Relaxed surfaces of CsNb3Sb5 (P6/mmm)

Miller indices refer to the conventional cell with roughly a = 5.8 Å, c = 9.1 Å. A slab's termination, or an adsorbate's site, needn't be the most stable one. Unless it was free, the lattice is the bulk crystal's, which may come from another functional.

A (30-32) slab (7 Cs, 21 Nb and 35 Sb atoms), relaxed in r2SCAN+rVV10 with the first 27 atoms held:
63
Lattice="5.7823 0 0 0 29.1926 0 0 0 29.7312" pbc="T T F"
Sb 0 9.521 12.894
Nb 1.446 12.019 12.918
Nb 4.337 12.019 12.918
Sb 2.891 14.518 12.942
Sb 2.891 24.249 12.942
Sb 0 28.982 12.894
Cs 2.891 6.868 13.702
Sb 0 21.464 13.702
Nb 2.891 21.464 13.702
Nb 1.446 1.716 14.486
Nb 4.337 1.716 14.486
Sb 0 4.214 14.51
Sb 0 13.945 14.51
Sb 2.891 18.679 14.462
Sb 2.891 28.41 14.462
Nb 0 11.16 15.27
Sb 2.891 11.16 15.27
Cs 0 25.757 15.27
Sb 0 8.375 16.029
Sb 0 18.106 16.029
Sb 2.891 3.642 16.078
Nb 1.446 20.605 16.054
Nb 4.337 20.605 16.054
Sb 2.891 23.104 16.078
Sb 0 0.857 16.837
Nb 2.891 0.857 16.837
Cs 2.891 15.453 16.837
Sb 2.891 1.466 8.313
Sb 0 0.97 9.513
Sb 2.891 5.822 9.836
Sb 0 20.473 9.841
Nb 1.499 3.351 9.9
Nb 4.284 3.351 9.9
Cs 2.891 27.451 10.601
Sb 2.891 19.94 11.035
Sb 0 5.454 11.087
Sb 2.891 10.043 11.515
Nb 1.414 22.318 11.459
Nb 4.369 22.318 11.459
Sb 0 24.754 11.491
Nb 0 2.57 12.13
Sb 2.891 2.562 12.176
Cs 0 17.235 12.153
Sb 2.891 7.742 17.595
Nb 1.462 10.265 17.607
Nb 4.32 10.265 17.607
Sb 2.891 27.248 17.627
Sb 0 22.502 17.683
Sb 0 12.716 17.758
Nb 0 19.794 18.219
Cs 0 5.097 18.453
Sb 2.891 19.706 18.472
Sb 0 26.646 19.179
Nb 1.427 29.17 19.171
Nb 4.355 29.17 19.171
Sb 2.891 2.431 19.323
Sb 2.891 12.139 19.318
Nb 2.891 9.424 19.777
Cs 2.891 24.028 19.827
Sb 0 9.325 19.992
Sb 0 1.852 20.886
Nb 0 28.339 21.353
Sb 2.891 28.235 21.558

A (30-31) slab (7 Cs, 21 Nb and 35 Sb atoms), relaxed in r2SCAN+rVV10 with the first 29 atoms held:
63
Lattice="5.7823 0 0 2.8911 27.8743 0 0 0 30.3374" pbc="T T F"
Sb 5.782 6.213 12.718
Sb 2.891 15.504 12.718
Nb 1.446 13.038 13.116
Nb 4.337 13.038 13.116
Cs 5.782 26.975 13.116
Sb 5.782 10.571 13.514
Sb 2.891 19.862 13.514
Sb 2.891 3.596 13.937
Nb 5.782 3.596 13.937
Sb 5.782 15.205 14.36
Sb 2.891 24.496 14.36
Cs 2.891 8.092 14.758
Nb 4.337 22.029 14.758
Nb 7.228 22.029 14.758
Sb 5.782 0.979 15.156
Sb 5.782 19.562 15.156
Sb 2.891 12.588 15.579
Nb 5.782 12.588 15.579
Sb 5.782 5.613 16.002
Sb 5.782 24.196 16.002
Nb 1.446 3.146 16.4
Nb 4.337 3.146 16.4
Cs 2.891 17.084 16.4
Sb 2.891 0.679 16.798
Sb 5.782 9.971 16.798
Sb 2.891 21.579 17.221
Nb 5.782 21.579 17.221
Sb 2.891 5.313 17.644
Sb 5.782 14.605 17.644
Cs 2.891 27.849 8.362
Sb 5.782 20.694 8.713
Sb 5.782 25.249 9.422
Nb 4.4 22.834 9.947
Nb 7.165 22.834 9.947
Sb 2.891 20.427 9.991
Cs 5.782 8.961 10.18
Sb 2.891 1.998 10.266
Sb 2.891 25.086 10.81
Sb 2.891 6.453 11.163
Cs 5.782 17.973 11.544
Sb 5.782 1.644 11.644
Nb 1.464 4.067 11.567
Nb 4.318 4.067 11.567
Sb 2.891 10.941 11.94
Sb 5.782 22.449 12.337
Nb 2.891 22.47 12.272
Nb 1.457 12.143 18.013
Nb 4.326 12.143 18.013
Cs 2.891 26.111 18.098
Sb 2.891 9.641 18.485
Sb 5.782 18.963 18.546
Nb 2.891 2.737 18.654
Sb 5.782 2.694 18.907
Sb 2.891 14.32 19.336
Sb 5.782 23.6 19.355
Nb 4.314 21.158 19.672
Nb 7.251 21.158 19.672
Sb 2.891 18.653 20.162
Nb 2.891 11.731 20.279
Sb 5.782 11.69 20.501
Sb 2.891 23.326 21.003
Nb 2.891 20.745 21.952
Sb 5.782 20.703 22.155

A (21-32) slab (7 Cs, 21 Nb and 35 Sb atoms), relaxed in r2SCAN+rVV10 with the first 25 atoms held:
63
Lattice="10.8157 0 0 -4.6331 13.9935 0 0 0 29.8133" pbc="T T F"
Nb 9.272 2.474 12.88
Nb 1.548 9.471 12.88
Sb 1.22 1.85 13.436
Sb -1.216 8.9 13.49
Nb 0.775 6.826 13.754
Cs 6.183 6.826 13.754
Sb 3.866 13.822 13.754
Sb 2.765 4.752 14.019
Sb 0.33 11.801 14.073
Nb 0.002 4.18 14.629
Nb 3.093 11.177 14.629
Sb 8.054 3.609 15.238
Sb 5.856 10.554 15.185
Cs 4.637 1.535 15.503
Nb 10.045 1.535 15.503
Sb 2.32 8.532 15.503
Sb -1.216 6.51 15.821
Sb -3.414 13.455 15.768
Nb 1.548 5.887 16.377
Nb 4.639 12.884 16.377
Sb 4.311 5.263 16.933
Sb 1.876 12.312 16.987
Sb 0.775 3.242 17.252
Cs -1.542 10.238 17.252
Nb 3.866 10.238 17.252
Sb -0.135 3.877 8.29
Cs 4.348 8.807 8.666
Sb 1.15 6.497 8.778
Nb -1.474 5.97 9.564
Sb 6.593 5.594 10.027
Sb 4.247 12.534 9.96
Sb -0.412 1.315 10.263
Cs 3.118 3.366 10.321
Sb 7.912 8.215 10.347
Sb 0.697 10.408 10.311
Nb 8.606 3.482 10.366
Nb -0.068 7.811 11.104
Nb 7.765 0.746 11.228
Sb 5.062 0.26 11.505
Sb 2.666 7.114 11.604
Cs -2.992 12.082 11.919
Nb 2.225 12.107 11.936
Sb 6.431 3.099 12.149
Sb -0.77 5.127 12.082
Sb 4.262 10.122 12.204
Sb 5.902 8.175 17.546
Sb 8.063 1.194 17.601
Nb 0.025 0.587 18.149
Nb 3.118 7.617 18.09
Sb 0.398 7.057 18.796
Sb -1.736 13.955 18.912
Cs 7.823 4.84 19.049
Nb 2.35 4.939 19.015
Sb 5.439 11.9 19.058
Sb 4.35 2.718 19.419
Sb 1.929 9.923 19.398
Nb 4.577 9.224 19.722
Nb 1.551 2.311 19.795
Nb -3.895 13.714 20.546
Sb 9.731 1.72 20.721
Sb 3.964 6.675 20.74
Sb 0.403 4.49 21.246
Nb 3.095 4.129 21.381
